Relaxed structures from a DFT study of B on C's site next to a vacancy of C in SiC (F-43m)

They can include metastable forms and reference structures, such as a clean host or a free molecule. Learned potentials proposed many of the starting structures, and made any amorphous part.

A periodic cell (BC126Si128, charge +1), relaxed in r2SCAN:
255
Lattice="-8.7134 8.7134 8.7134 8.7134 -8.7134 8.7134 8.7134 8.7134 -8.7134" pbc="T T T"
Si 8.669 6.577 -6.492
Si 6.528 8.721 -6.525
C 5.447 7.622 -5.448
C 5.444 11.98 -5.445
Si 6.529 6.544 -4.351
Si 8.703 8.721 -4.351
Si 4.352 13.069 -4.351
Si 8.712 4.355 -4.343
C 3.268 3.27 -3.269
C 7.625 3.269 -3.269
C 11.979 3.268 -3.269
C 5.449 5.445 -3.271
C 9.803 5.445 -3.268
C 3.267 7.624 -3.268
C 7.626 7.622 -3.27
C 5.446 9.8 -3.268
Si 4.36 2.184 -2.182
Si 8.716 2.181 -2.175
Si 13.071 2.176 -2.175
Si 2.179 4.359 -2.179
Si 6.535 4.358 -2.176
Si 10.892 4.356 -2.173
Si 4.356 6.537 -2.178
Si 8.713 6.535 -2.173
Si 2.177 8.711 -2.178
Si 6.533 8.715 -2.176
Si 4.356 10.895 -2.178
C 3.268 1.096 -1.09
C 7.63 1.097 -1.09
C 11.981 1.088 -1.089
C 1.088 3.27 -1.09
C 5.447 3.27 -1.09
C 9.805 3.269 -1.089
C 14.155 3.27 -1.089
C 3.269 5.446 -1.091
C 7.625 5.446 -1.089
C 11.979 5.445 -1.089
C 1.088 7.623 -1.09
C 5.446 7.624 -1.09
C 3.266 9.802 -1.088
C 7.631 9.793 -1.089
C 5.465 11.956 -1.083
B 3.244 14.125 -1.066
Si 4.374 0.02 -0.01
Si 8.713 0.002 0
Si 13.068 -0.001 0.001
Si 2.179 2.187 -0.001
Si 6.539 2.183 -0.002
Si 10.892 2.178 0.003
Si 4.356 4.359 -0.001
Si 8.714 4.358 0.002
Si 2.178 6.534 -0.001
Si 6.534 6.536 0.001
Si 4.356 8.711 0.001
Si 2.176 10.876 0.001
C 3.264 -1.057 1.119
C 7.625 -1.087 1.091
C 1.086 1.099 1.092
C 5.448 1.096 1.094
C 9.802 1.088 1.088
C 14.162 1.086 1.088
C 3.267 3.27 1.09
C 7.623 3.269 1.089
C 11.981 3.266 1.09
C 1.089 5.446 1.089
C 5.443 5.446 1.087
C 9.803 5.446 1.09
C 3.267 7.623 1.09
C 7.623 7.624 1.089
C 1.086 9.795 1.091
C 5.445 9.799 1.091
C -1.088 11.979 1.101
C 3.262 11.959 1.103
Si 8.713 -2.178 2.179
Si 13.064 -2.178 2.178
Si 2.178 0.03 2.186
Si 6.537 0 2.178
Si 10.89 -0.003 2.175
Si -0.003 2.189 2.181
Si 4.356 2.185 2.18
Si 8.712 2.177 2.176
Si 13.068 2.178 2.181
Si -2.182 4.359 2.181
Si 2.178 4.359 2.18
Si 6.531 4.358 2.174
Si 10.891 4.356 2.181
Si -0.001 6.532 2.179
Si 4.357 6.533 2.179
Si 8.712 6.535 2.178
Si -2.18 8.708 2.179
Si 2.178 8.703 2.182
Si 6.536 8.71 2.181
Si -0.002 10.87 2.179
Si 4.364 10.871 2.198
Si 2.238 12.991 2.241
C 7.631 -3.268 3.276
C 11.98 -3.267 3.267
C 1.099 -1.095 3.258
C 5.442 -1.089 3.267
C 9.802 -1.09 3.268
C -1.089 1.089 3.267
C 3.265 1.099 3.276
C 7.622 1.088 3.268
C 11.98 1.08 3.26
C 1.088 3.271 3.27
C 5.445 3.269 3.269
C 9.799 3.264 3.264
C -1.089 5.446 3.267
C 3.268 5.446 3.271
C 7.615 5.445 3.26
C 11.979 5.446 3.27
C -3.268 7.626 3.267
C 1.088 7.621 3.269
C 5.446 7.622 3.27
C -1.091 9.801 3.268
C 3.267 9.792 3.276
C -3.267 11.982 3.266
C 1.076 11.979 3.266
C 5.446 11.978 3.27
C -1.082 14.149 3.259
C 3.254 14.169 3.252
Si 10.891 2.169 4.346
Si 8.704 4.357 4.342
Si 8.717 -4.355 4.36
Si 13.067 -4.355 4.356
Si 2.176 -2.178 4.366
Si 6.536 -2.179 4.354
Si 10.89 -2.178 4.357
Si 4.355 0.001 4.356
Si 8.71 -0.003 4.355
Si 13.067 0.002 4.358
Si -2.183 2.182 4.36
Si 2.177 2.186 4.361
Si 6.53 2.175 4.353
Si -0.004 4.359 4.359
Si 4.356 4.356 4.359
Si -2.179 6.534 4.357
Si 2.177 6.532 4.36
Si 6.537 6.534 4.355
Si -0.001 8.708 4.358
Si 4.359 8.704 4.364
Si -2.179 10.892 4.357
Si 2.188 10.876 4.368
Si 4.364 13.058 4.361
C 7.622 -5.444 5.446
C 5.439 -3.266 5.44
C 9.804 -3.267 5.448
C 3.265 -1.091 5.443
C 7.621 -1.091 5.445
C 1.09 1.086 5.443
C 5.443 1.088 5.446
C 9.8 1.086 5.446
C 11.974 3.243 5.426
C -1.091 3.267 5.447
C 3.267 3.27 5.45
C 7.621 3.264 5.445
C -3.263 5.447 5.441
C 1.087 5.446 5.448
C 9.778 5.443 5.422
C -1.089 7.626 5.446
C 7.624 7.625 5.449
C -3.266 9.807 5.444
C 1.087 9.803 5.446
C 5.445 9.801 5.448
C 5.451 5.447 5.452
C 3.268 7.62 5.451
Si 8.711 -6.529 6.535
Si 6.532 -4.357 6.535
Si 4.352 -2.18 6.536
Si 8.712 -2.18 6.534
Si 2.177 -0.001 6.537
Si 6.527 -0.009 6.532
Si -0.004 2.178 6.536
Si 4.352 2.176 6.533
Si 8.693 2.158 6.527
Si 6.53 4.345 6.528
Si 10.868 4.337 6.499
Si -2.185 4.355 6.539
Si 2.175 4.357 6.537
Si -0.004 6.534 6.536
Si 4.355 6.533 6.539
Si 8.722 6.537 6.521
Si -4.351 6.564 6.528
Si -2.17 8.722 6.535
Si 2.178 8.71 6.538
Si 6.535 8.715 6.536
C 7.615 -7.614 7.626
C 7.62 -3.267 7.623
C 1.091 -1.092 7.624
C 5.44 -1.093 7.623
C 3.266 1.088 7.624
C 7.615 1.078 7.624
C 9.788 3.245 7.629
C 1.087 3.266 7.623
C 5.447 3.268 7.626
C -1.092 5.446 7.626
C 3.267 5.445 7.625
C 7.639 5.455 7.637
C -3.25 7.647 7.626
C 1.087 7.624 7.624
C 5.448 7.623 7.626
Si -6.449 6.669 8.627
Si 8.705 -8.684 8.713
Si 6.53 -6.527 8.714
Si 4.354 -4.356 8.716
Si 8.711 -4.355 8.713
Si 2.178 -2.179 8.716
Si 6.531 -2.181 8.714
Si 0.003 -0.003 8.714
Si 4.353 -0.003 8.713
Si 8.71 -0.01 8.713
Si -2.169 2.169 8.714
Si 2.175 2.178 8.713
Si 6.523 2.163 8.703
Si -4.321 4.337 8.737
Si 8.65 4.278 8.653
Si -0.004 4.356 8.714
Si 4.35 4.356 8.712
Si -2.177 6.537 8.715
Si 2.175 6.534 8.713
Si 6.525 6.535 8.715
C 7.621 -5.442 9.803
C 5.443 -3.268 9.804
C 3.267 -1.089 9.804
C 7.622 -1.092 9.803
C 1.089 1.088 9.802
C 5.445 1.089 9.804
C -1.087 3.264 9.806
C 3.267 3.269 9.8
C -3.244 5.443 9.827
C 1.087 5.446 9.802
C 5.446 5.445 9.802
C 3.267 7.621 9.8
C 7.633 7.619 9.792
Si 4.355 -2.179 10.895
Si 2.177 0.002 10.891
Si 0.002 2.177 10.892
Si 4.352 2.181 10.888
Si -2.164 4.357 10.901
Si 2.175 4.358 10.89
Si 6.521 4.355 10.892
Si -4.343 6.537 10.882
C 1.087 -1.087 11.979
C -1.09 1.089 11.982
C 3.267 1.097 11.974
C 1.089 3.269 11.981
Si 2.176 -2.176 13.069
Si 0 0 13.068
Si 4.356 0.009 13.061
Si -2.175 2.175 13.074
Si 2.179 2.183 13.066
C 3.265 -1.067 14.141
C 1.084 1.096 14.157
Si 2.188 0.02 15.231
C 1.059 -1.057 16.341

A periodic cell (BC126Si128, net moment 1 μB), relaxed in r2SCAN:
255
Lattice="-8.7134 8.7134 8.7134 8.7134 -8.7134 8.7134 8.7134 8.7134 -8.7134" pbc="T T T"
C 7.624 7.629 -7.62
Si 8.709 6.536 -6.529
Si 6.535 8.715 -6.534
C 7.621 5.447 -5.442
Si 6.534 6.532 -4.359
Si 6.533 10.89 -4.352
C 7.631 3.275 -3.272
C 5.443 5.446 -3.27
C 9.825 5.447 -3.289
C 7.63 7.617 -3.273
C 5.45 9.786 -3.272
C 3.276 11.956 -3.277
Si 4.354 2.19 -2.184
Si 8.722 2.191 -2.181
Si 6.538 4.361 -2.183
Si 10.902 4.36 -2.186
Si 4.353 6.531 -2.182
Si 8.726 6.533 -2.19
Si 6.539 8.699 -2.183
Si 4.354 10.869 -2.187
Si 2.203 13.046 -2.153
C 3.261 1.111 -1.095
C 7.635 1.111 -1.09
C 11.98 1.09 -1.09
C 5.446 3.276 -1.092
C 9.812 3.276 -1.093
C 3.26 5.445 -1.096
C 7.633 5.446 -1.096
C 5.446 7.615 -1.092
C 3.266 9.788 -1.09
C 7.64 9.773 -1.093
C 5.484 11.918 -1.092
C 1.079 11.956 -1.08
Si 4.349 0.037 -0.007
Si 8.719 0.021 -0.003
Si 13.07 0 0.001
Si 2.172 2.19 -0.002
Si 6.539 2.194 0
Si 10.897 2.185 0
Si 4.353 4.36 -0.003
Si 8.721 4.362 -0.001
Si 2.173 6.531 -0.003
Si 6.539 6.531 -0.002
Si 4.356 8.699 0
Si 8.724 8.696 -0.001
Si 6.553 10.844 -0.006
Si 2.169 10.869 -0.002
Si 4.382 12.928 0.026
Si 0.008 13.069 0.005
C 7.629 -1.058 1.105
C 3.256 -1.025 1.097
C 1.082 1.106 1.092
C 5.448 1.11 1.092
C 9.805 1.099 1.091
C 14.158 1.09 1.089
C 3.264 3.276 1.09
C 7.629 3.277 1.09
C 11.984 3.27 1.091
C 1.086 5.446 1.088
C 5.445 5.446 1.089
C 9.81 5.446 1.091
C 3.264 7.615 1.09
C 7.63 7.614 1.09
C 1.084 9.786 1.094
C 5.449 9.78 1.094
C 3.264 11.918 1.128
C -1.088 11.978 1.091
C 1.074 14.163 1.113
Si 4.377 -2.072 2.143
Si 2.171 0.033 2.191
Si 6.542 0.036 2.186
Si 10.889 -0.002 2.175
Si -0.006 2.187 2.182
Si 4.356 2.194 2.183
Si 8.72 2.192 2.182
Si 13.07 2.177 2.181
Si -2.181 4.357 2.181
Si 2.173 4.36 2.182
Si 6.539 4.362 2.183
Si 10.899 4.359 2.185
Si -0.003 6.532 2.178
Si 4.354 6.531 2.183
Si 8.721 6.531 2.184
Si -2.178 8.715 2.179
Si 2.173 8.699 2.183
Si 6.539 8.696 2.183
Si 4.349 10.844 2.197
Si 0.003 10.89 2.177
Si -2.176 13.071 2.177
Si 2.186 13.068 2.162
C 1.094 -1.081 3.264
C 5.461 -1.058 3.273
C 9.792 -1.093 3.263
C 14.159 -1.093 3.265
C -1.089 1.091 3.27
C 3.266 1.111 3.279
C 7.63 1.108 3.274
C 11.979 1.08 3.262
C -3.267 3.265 3.27
C 1.084 3.275 3.275
C 5.446 3.277 3.273
C 9.809 3.271 3.272
C -1.086 5.447 3.265
C 3.26 5.446 3.278
C 7.63 5.444 3.274
C -3.264 7.629 3.268
C 1.083 7.617 3.274
C 5.446 7.614 3.274
C -1.087 9.805 3.269
C 3.263 9.773 3.284
C 7.626 9.791 3.27
C 5.433 11.944 3.277
C 1.1 11.982 3.265
Si 2.2 -2.167 4.331
Si 6.527 -2.178 4.347
Si 10.884 -2.18 4.35
Si 0.007 13.072 4.348
Si 0.002 0.001 4.357
Si 4.353 0.021 4.363
Si 8.711 0.003 4.356
Si 13.068 -0.008 4.352
Si 2.175 2.191 4.366
Si 6.538 2.192 4.364
Si 10.896 2.172 4.355
Si -4.352 4.355 4.366
Si -0.009 4.359 4.365
Si 4.355 4.362 4.365
Si 8.725 4.36 4.369
Si -2.173 6.536 4.353
Si 2.166 6.533 4.37
Si 6.54 6.531 4.365
Si 0 8.715 4.359
Si 4.355 8.696 4.368
Si 8.718 8.705 4.362
Si -2.175 10.901 4.352
Si 2.181 10.887 4.355
Si 6.539 10.872 4.364
C 11.976 -5.44 5.439
C 5.445 -3.268 5.436
C 9.783 -3.269 5.427
C 3.275 -1.086 5.438
C 7.619 -1.093 5.436
C 11.976 -1.095 5.441
C 1.09 1.091 5.448
C 5.447 1.099 5.449
C 9.801 1.085 5.445
C -3.245 5.45 5.432
C -3.266 9.82 5.44
C 1.09 9.804 5.448
C 3.272 11.984 5.435
C -1.093 3.268 5.457
C 3.263 3.276 5.456
C 7.628 3.271 5.453
C 1.067 5.447 5.469
C 5.447 5.446 5.454
C 9.813 5.442 5.458
C -1.093 7.632 5.452
C 3.262 7.615 5.458
C 7.628 7.62 5.452
C 5.444 9.791 5.451
Si 8.711 -6.535 6.533
Si 6.531 -4.357 6.532
Si 10.881 -4.356 6.525
Si 4.359 -2.178 6.531
Si 8.706 -2.18 6.529
Si 2.181 0 6.533
Si 6.531 -0.002 6.533
Si 10.888 -0.007 6.532
Si -0.003 2.174 6.538
Si 4.355 2.185 6.541
Si 8.711 2.172 6.54
Si -2.196 4.355 6.543
Si 2.17 4.36 6.546
Si 6.541 4.359 6.543
Si 4.356 6.531 6.544
Si 8.727 6.535 6.546
Si -4.33 6.558 6.524
Si -6.534 8.715 6.537
Si -2.166 8.747 6.528
Si 2.176 8.713 6.538
Si 6.538 8.708 6.541
Si 4.358 10.891 6.532
Si -0.027 6.546 6.558
C 7.618 -7.617 7.625
C 5.443 -5.444 7.622
C 9.795 -5.44 7.62
C 3.273 -3.268 7.62
C 7.618 -3.267 7.62
C 1.1 -1.098 7.62
C 5.443 -1.09 7.621
C 9.797 -1.095 7.62
C 3.266 1.09 7.624
C 7.618 1.08 7.623
C 1.078 3.27 7.63
C 5.447 3.27 7.628
C 3.263 5.446 7.631
C 7.631 5.446 7.631
C 1.08 7.627 7.632
C 5.446 7.622 7.629
C -3.26 7.689 7.613
B -5.37 5.454 7.701
C -1.15 5.452 7.681
Si 8.709 -8.703 8.715
Si 6.531 -6.532 8.713
Si 4.358 -4.356 8.714
Si 8.708 -4.354 8.712
Si 2.186 -2.182 8.714
Si 6.531 -2.179 8.713
Si 4.357 0 8.714
Si 8.708 -0.008 8.712
Si 2.174 2.177 8.715
Si 6.537 2.177 8.714
Si -0.014 4.354 8.723
Si 4.356 4.358 8.716
Si 2.174 6.535 8.716
Si 6.54 6.535 8.717
Si -6.547 6.558 8.741
Si -2.215 6.642 8.735
C 7.619 -5.442 9.803
C 5.445 -3.267 9.804
C 3.272 -1.092 9.804
C 7.621 -1.093 9.803
C 1.093 1.078 9.802
C 5.445 1.09 9.802
C -1.08 3.231 9.79
C 3.264 3.269 9.801
C 1.079 5.446 9.802
C 5.447 5.446 9.803
C 3.264 7.623 9.801
Si 4.36 -2.178 10.898
Si 2.183 -0.006 10.896
Si 0.007 2.159 10.896
Si 4.356 2.181 10.889
Si -2.214 4.265 10.857
Si 2.174 4.356 10.889
Si -0.011 6.535 10.884
Si 4.356 6.534 10.889
C -1.14 5.437 11.931
C -5.39 5.452 11.921
C 3.273 -3.267 11.988
C 1.095 -1.093 11.986
C 3.268 1.097 11.975
C 1.082 3.265 11.974
C 5.445 3.272 11.977
C 3.263 5.446 11.976
Si -0.022 4.348 13.049
Si 2.188 -2.178 13.085
Si 4.357 0.011 13.066
Si 2.176 2.179 13.068
Si -4.348 4.354 13.057
Si 4.354 4.359 13.065
C 3.275 -1.066 14.148
C 1.088 1.092 14.159
C -1.097 3.265 14.153
C 1.077 -1.066 16.346

A periodic cell (BC126Si128, charge -1), relaxed in r2SCAN:
255
Lattice="-8.7134 8.7134 8.7134 8.7134 -8.7134 8.7134 8.7134 8.7134 -8.7134" pbc="T T T"
C 7.628 7.63 -7.619
Si 8.72 6.536 -6.532
Si 6.537 8.715 -6.534
C 7.626 5.447 -5.447
C 5.447 11.978 -5.439
Si 6.537 6.53 -4.364
Si 6.532 10.889 -4.346
C 7.635 3.28 -3.277
C 5.444 5.446 -3.275
C 9.842 5.45 -3.305
C 7.634 7.612 -3.28
C 5.449 9.776 -3.275
C 3.282 11.954 -3.268
Si 4.352 2.201 -2.189
Si 8.724 2.196 -2.182
Si 6.541 4.363 -2.188
Si 10.909 4.361 -2.195
Si 4.35 6.529 -2.187
Si 8.738 6.53 -2.201
Si 6.542 8.69 -2.189
Si 4.361 10.862 -2.179
Si 2.237 13.051 -2.119
C 3.253 1.133 -1.102
C 7.637 1.124 -1.091
C 11.979 1.091 -1.09
C 5.447 3.284 -1.095
C 9.818 3.282 -1.097
C 3.254 5.445 -1.102
C 7.64 5.447 -1.102
C 5.447 7.609 -1.095
C 3.265 9.777 -1.09
C 7.648 9.752 -1.1
C 5.488 11.884 -1.097
C 1.087 11.954 -1.073
Si 0.002 0.011 0.003
Si 8.714 0.03 0.004
Si 13.068 0 0.002
Si 4.34 0.061 -0.015
Si 2.166 2.201 -0.003
Si 6.54 2.202 0
Si 10.899 2.19 0
Si 4.351 4.364 -0.005
Si 8.727 4.365 -0.003
Si 2.168 6.529 -0.005
Si 6.542 6.528 -0.004
Si 4.355 8.693 0
Si 8.731 8.686 -0.003
Si 6.562 10.822 -0.015
Si 2.176 10.862 0.006
Si 0.02 13.069 0.009
Si 4.504 12.9 0.149
C 11.973 -1.089 1.088
C 3.247 -0.984 1.094
C 7.635 -1.024 1.108
C 1.077 1.12 1.092
C 5.448 1.126 1.093
C 9.81 1.111 1.092
C 14.158 1.09 1.09
C 3.26 3.284 1.091
C 7.634 3.285 1.091
C 11.989 3.273 1.092
C 1.08 5.446 1.088
C 5.446 5.446 1.09
C 9.816 5.446 1.092
C 3.26 7.609 1.091
C 7.634 7.607 1.091
C 1.081 9.776 1.094
C 5.45 9.765 1.095
C 3.258 11.884 1.133
C -1.084 11.978 1.092
C 1.085 14.164 1.113
Si 4.475 -2.029 2.036
Si 2.174 0.046 2.187
Si 10.883 0.001 2.175
Si 6.55 0.057 2.195
Si -0.009 2.193 2.184
Si 4.355 2.202 2.185
Si 8.726 2.202 2.186
Si 13.071 2.177 2.184
Si -2.183 4.358 2.185
Si 2.168 4.363 2.186
Si 6.542 4.365 2.187
Si 10.905 4.362 2.189
Si -0.009 6.53 2.182
Si 4.351 6.528 2.187
Si 8.726 6.529 2.188
Si -2.178 8.715 2.182
Si 2.167 8.69 2.187
Si 6.54 8.689 2.185
Si 4.34 10.822 2.207
Si 0.01 10.889 2.177
Si -2.173 13.072 2.175
Si 2.212 13.066 2.151
C 1.102 -1.077 3.259
C 9.783 -1.093 3.259
C 14.159 -1.095 3.261
C 5.463 -1.024 3.279
C -1.088 1.092 3.272
C 3.264 1.124 3.282
C 7.637 1.128 3.282
C 11.978 1.08 3.264
C 1.079 3.28 3.28
C 5.447 3.285 3.278
C 9.817 3.277 3.278
C -1.092 5.447 3.271
C 3.253 5.447 3.285
C 7.637 5.444 3.281
C -3.264 7.63 3.273
C 1.076 7.612 3.279
C 5.447 7.607 3.279
C -1.086 9.806 3.27
C 3.255 9.752 3.293
C 7.628 9.778 3.273
C 5.429 11.906 3.289
C 1.108 11.983 3.261
Si 2.232 -2.168 4.299
Si 6.516 -2.176 4.321
Si 10.875 -2.18 4.343
Si -2.175 10.906 4.349
Si 0.017 13.073 4.341
Si 0.008 -0.001 4.354
Si 4.359 0.03 4.359
Si 8.71 0.007 4.355
Si 13.068 -0.011 4.35
Si 2.174 2.196 4.368
Si 6.541 2.202 4.371
Si 10.901 2.175 4.363
Si -4.349 4.356 4.378
Si -0.017 4.36 4.376
Si 4.352 4.365 4.372
Si 8.737 4.364 4.382
Si -2.177 6.536 4.365
Si 2.155 6.53 4.383
Si 6.543 6.529 4.371
Si -4.355 8.725 4.36
Si -0.004 8.713 4.366
Si 4.352 8.686 4.376
Si 8.72 8.701 4.365
Si 2.182 10.884 4.354
Si 6.533 10.861 4.363
C 11.971 -5.433 5.433
C 5.445 -3.268 5.427
C 9.766 -3.271 5.411
C 3.281 -1.083 5.431
C 7.614 -1.093 5.427
C 11.971 -1.1 5.437
C 1.091 1.091 5.448
C 9.802 1.085 5.447
C -3.246 5.451 5.444
C -5.434 7.645 5.446
C -3.266 9.833 5.435
C 1.089 9.804 5.45
C 3.277 11.984 5.427
C 5.447 1.111 5.454
C -1.097 3.269 5.467
C 3.258 3.282 5.462
C 7.633 3.277 5.462
C 5.447 5.446 5.461
C 9.831 5.44 5.476
C 1.05 5.45 5.487
C -1.099 7.636 5.46
C 3.258 7.609 5.466
C 7.633 7.615 5.459
C 5.445 9.779 5.457
Si 6.528 -4.357 6.522
Si 10.87 -4.352 6.514
Si 4.362 -2.178 6.522
Si 8.698 -2.18 6.519
Si 2.185 -0.003 6.527
Si 6.531 0 6.528
Si 10.887 -0.01 6.532
Si -0.004 2.17 6.541
Si 4.355 2.19 6.544
Si 8.718 2.175 6.546
Si 6.545 4.362 6.55
Si -6.532 8.719 6.54
Si 2.169 8.711 6.543
Si 6.539 8.703 6.545
Si -2.171 8.759 6.532
Si 4.359 10.889 6.527
Si -2.207 4.352 6.57
Si 2.16 4.361 6.554
Si -0.059 6.545 6.59
Si 4.353 6.529 6.551
Si 8.738 6.534 6.554
Si -4.322 6.561 6.555
C 7.619 -7.618 7.625
C 5.444 -5.445 7.619
C 9.788 -5.433 7.616
C 3.279 -3.268 7.616
C 7.613 -3.266 7.616
C 1.108 -1.104 7.616
C 5.443 -1.089 7.618
C 9.792 -1.1 7.616
C 3.266 1.091 7.624
C 7.619 1.08 7.623
C 1.069 3.271 7.635
C 5.447 3.273 7.634
C 3.258 5.446 7.637
C 7.635 5.447 7.637
C -7.626 7.645 7.637
C 1.073 7.63 7.64
C 5.447 7.619 7.635
C -3.265 7.729 7.605
C -1.196 5.465 7.727
B -5.31 5.427 7.762
Si 6.531 -6.532 8.712
Si 4.361 -4.355 8.712
Si 8.701 -4.351 8.71
Si 2.193 -2.184 8.712
Si 6.529 -2.179 8.711
Si 4.357 0 8.713
Si 8.705 -0.011 8.713
Si 2.169 2.176 8.717
Si 6.539 2.177 8.716
Si -0.039 4.352 8.734
Si 4.354 4.358 8.719
Si 2.163 6.535 8.72
Si 6.543 6.535 8.721
Si -6.517 6.561 8.75
Si -2.322 6.684 8.833
C 7.615 -5.438 9.804
C 5.445 -3.267 9.805
C 3.277 -1.094 9.805
C 7.617 -1.095 9.804
C 1.099 1.065 9.803
C 5.446 1.09 9.803
C -1.069 3.193 9.788
C 3.26 3.268 9.802
C 1.069 5.446 9.803
C 5.447 5.446 9.804
Si -2.31 4.211 10.762
Si 4.362 -2.179 10.902
Si 2.187 -0.011 10.897
Si 0.005 2.147 10.892
Si 4.354 2.181 10.89
Si 2.164 4.357 10.886
Si -0.037 6.538 10.874
Si 4.353 6.534 10.887
C -1.185 5.424 11.887
C -5.345 5.465 11.875
C 3.279 -3.267 11.994
C 1.1 -1.098 11.991
C 3.267 1.096 11.978
C 1.076 3.262 11.969
C 5.445 3.275 11.973
C 3.258 5.447 11.971
Si -0.053 4.349 13.019
Si -4.338 4.352 13.033
Si 2.196 -2.179 13.096
Si 2.17 2.181 13.065
Si 4.352 4.362 13.06
C -1.102 3.262 14.147
C 1.087 1.093 14.158
Si -0.006 2.181 15.242
